Relaxed structures: Zn0.75Mg0.25Se0.75Te0.25/MgS0.1875Se0.8125 on Hg0.0625Cd0.9375S(001)

Each layer is strained to the substrate's lattice, and an alloy is one quasirandom cell.

Bulk Zn0.75Mg0.25Se0.75Te0.25, strained in its (001) plane (4 Mg, 12 Se, 4 Te and 12 Zn atoms), relaxed in r2SCAN+rVV10:
32
Lattice="8.2958 0 0 0 8.2958 0 0 0 11.5831" pbc="T T T"
Mg 3.985 4.151 0.644
Zn 0.124 4.066 0.784
Mg 4.14 8.293 0.762
Zn 0.047 0.064 0.883
Te 6.255 4.128 2.221
Se 2.057 0.007 2.282
Se 6.278 0.015 2.266
Se 2.036 4.144 2.276
Zn 2.048 2.086 3.624
Zn 2.047 6.217 3.611
Zn 6.256 2.002 3.736
Zn 6.266 6.289 3.702
Se 4.106 2.126 4.98
Se 4.109 6.166 4.967
Se 0.054 2.06 5.078
Se 0.059 6.241 5.055
Mg 3.981 0.001 6.375
Zn 4.055 4.142 6.394
Zn 0.107 4.166 6.414
Zn 0.096 8.284 6.451
Se 2.085 4.146 7.909
Te 6.222 4.159 7.858
Te 6.244 8.272 7.901
Se 2.012 0.03 7.973
Zn 2.107 6.237 9.287
Zn 2.045 2.091 9.353
Zn 6.148 6.203 9.454
Mg 6.277 2.075 9.618
Se 4.032 2.046 10.821
Se 4.083 6.249 10.773
Te 0.037 6.23 10.905
Se 0.149 2.051 10.973

Bulk MgS0.1875Se0.8125, strained in its (001) plane (16 Mg, 3 S and 13 Se atoms), relaxed in r2SCAN+rVV10:
32
Lattice="8.2958 0 0 0 8.2958 0 0 0 11.7803" pbc="T T T"
Mg 0.004 4.147 0.703
Mg 0.059 0.002 0.813
Mg 4.09 0.004 0.812
Mg 4.146 4.139 0.751
S 2.068 0.016 2.23
Se 6.228 0.024 2.237
Se 2.058 4.134 2.227
Se 6.24 4.124 2.236
Mg 2.07 6.283 3.619
Mg 2.012 2.015 3.677
Mg 6.227 6.227 3.691
Mg 6.283 2.067 3.784
Se 4.117 2.053 5.149
Se 4.125 6.245 5.143
S 0.031 2.044 5.161
Se 0.025 6.254 5.157
Mg 0.007 4.09 6.536
Mg 0.061 0.06 6.643
Mg 4.135 4.149 6.6
Mg 4.086 0 6.669
S 2.068 0.005 8.081
Se 6.228 0.008 8.075
Se 2.055 4.143 8.079
Se 6.236 4.139 8.068
Mg 2.076 2.014 9.507
Mg 2.072 6.282 9.507
Mg 6.22 2.07 9.581
Mg 6.225 6.225 9.566
Se 0.023 2.042 11.039
Se 4.125 2.052 11.048
Se 0.02 6.254 11.043
Se 4.13 6.24 11.052

A superlattice of the two layers (30 Mg, 5 S, 38 Se, 5 Te and 18 Zn atoms), relaxed in r2SCAN:
96
Lattice="8.2958 0 0 0 8.2958 0 0 0 35.0598" pbc="T T T"
Zn 0.082 4.065 0.664
Mg 4.021 4.142 0.67
Zn 0.01 0.049 0.796
Mg 4.168 0.002 0.844
Se 2.011 0.008 2.238
Se 1.995 4.127 2.2
Te 6.286 4.132 2.218
Se 6.308 0.003 2.288
Zn 2.03 2.084 3.6
Zn 2.031 6.199 3.564
Zn 6.275 2.005 3.733
Zn 6.281 6.277 3.719
Se 4.094 6.162 4.949
Se 4.099 2.119 4.958
Se 0.06 2.062 5.093
Se 0.073 6.23 5.07
Zn 4.045 4.134 6.39
Zn 0.101 4.16 6.447
Mg 3.994 8.292 6.375
Zn 0.1 8.28 6.465
Se 2.085 4.14 7.931
Te 6.204 4.155 7.878
Te 6.246 8.287 7.93
Se 2.025 0.034 7.989
Zn 2.106 6.238 9.305
Zn 2.046 2.09 9.392
Zn 6.147 6.204 9.472
Mg 6.264 2.089 9.669
Se 4.079 6.25 10.804
Se 4.022 2.057 10.879
Te 0.039 6.218 10.942
Se 0.144 2.071 11.021
Mg 3.974 4.17 12.285
Mg 4.11 8.285 12.387
Zn 0.046 0.066 12.49
Zn 0.135 4.074 12.46
Se 2.046 0.003 13.923
Se 6.262 0.019 13.854
Te 6.235 4.135 13.868
Se 2.056 4.147 13.969
Zn 2.075 2.055 15.309
Zn 2.051 6.244 15.309
Zn 6.243 6.322 15.322
Zn 6.234 1.979 15.354
Se 0.021 2.041 16.697
Se 4.138 2.039 16.688
Se 0.009 6.261 16.702
Se 4.139 6.262 16.677
Mg 4.16 4.148 18.145
Mg 8.288 4.149 18.147
Mg 0.075 0.005 18.242
Mg 4.075 0.007 18.245
Se 2.071 4.137 19.64
S 2.068 0.016 19.68
Se 6.23 0.018 19.657
Se 6.23 4.135 19.67
Mg 2.014 2.025 21.118
Mg 6.228 6.236 21.138
Mg 2.072 6.276 21.063
Mg 6.288 2.062 21.196
S 0.028 2.054 22.596
Se 4.126 2.055 22.588
Se 0.027 6.245 22.603
Se 4.126 6.247 22.594
Mg 0.016 4.087 24.001
Mg 4.086 0.007 24.121
Mg 0.067 0.065 24.07
Mg 4.141 4.148 24.053
S 2.066 0.012 25.53
Se 6.235 0.01 25.523
Se 2.066 4.142 25.536
Se 6.238 4.141 25.526
Mg 2.085 2.013 26.97
Mg 6.219 2.069 27.038
Mg 6.224 6.231 27.026
Mg 2.076 6.288 26.957
Se 0.026 2.056 28.49
Se 4.129 2.056 28.517
Se 0.026 6.24 28.491
Se 4.128 6.242 28.517
Mg 0.06 0.001 30.013
Mg 0.021 4.147 29.961
Mg 4.135 4.142 30.007
Mg 4.097 0.009 30.064
S 2.052 0.013 31.452
Se 6.255 0.015 31.476
Se 2.053 4.13 31.508
Se 6.251 4.129 31.478
Mg 1.99 1.98 32.939
Mg 2.046 6.308 32.875
Mg 6.32 2.067 33.015
Mg 6.26 6.223 32.951
Se 4.131 2.02 34.343
Se 4.129 6.27 34.349
S 0.033 2.024 34.463
Se 0.033 6.249 34.466
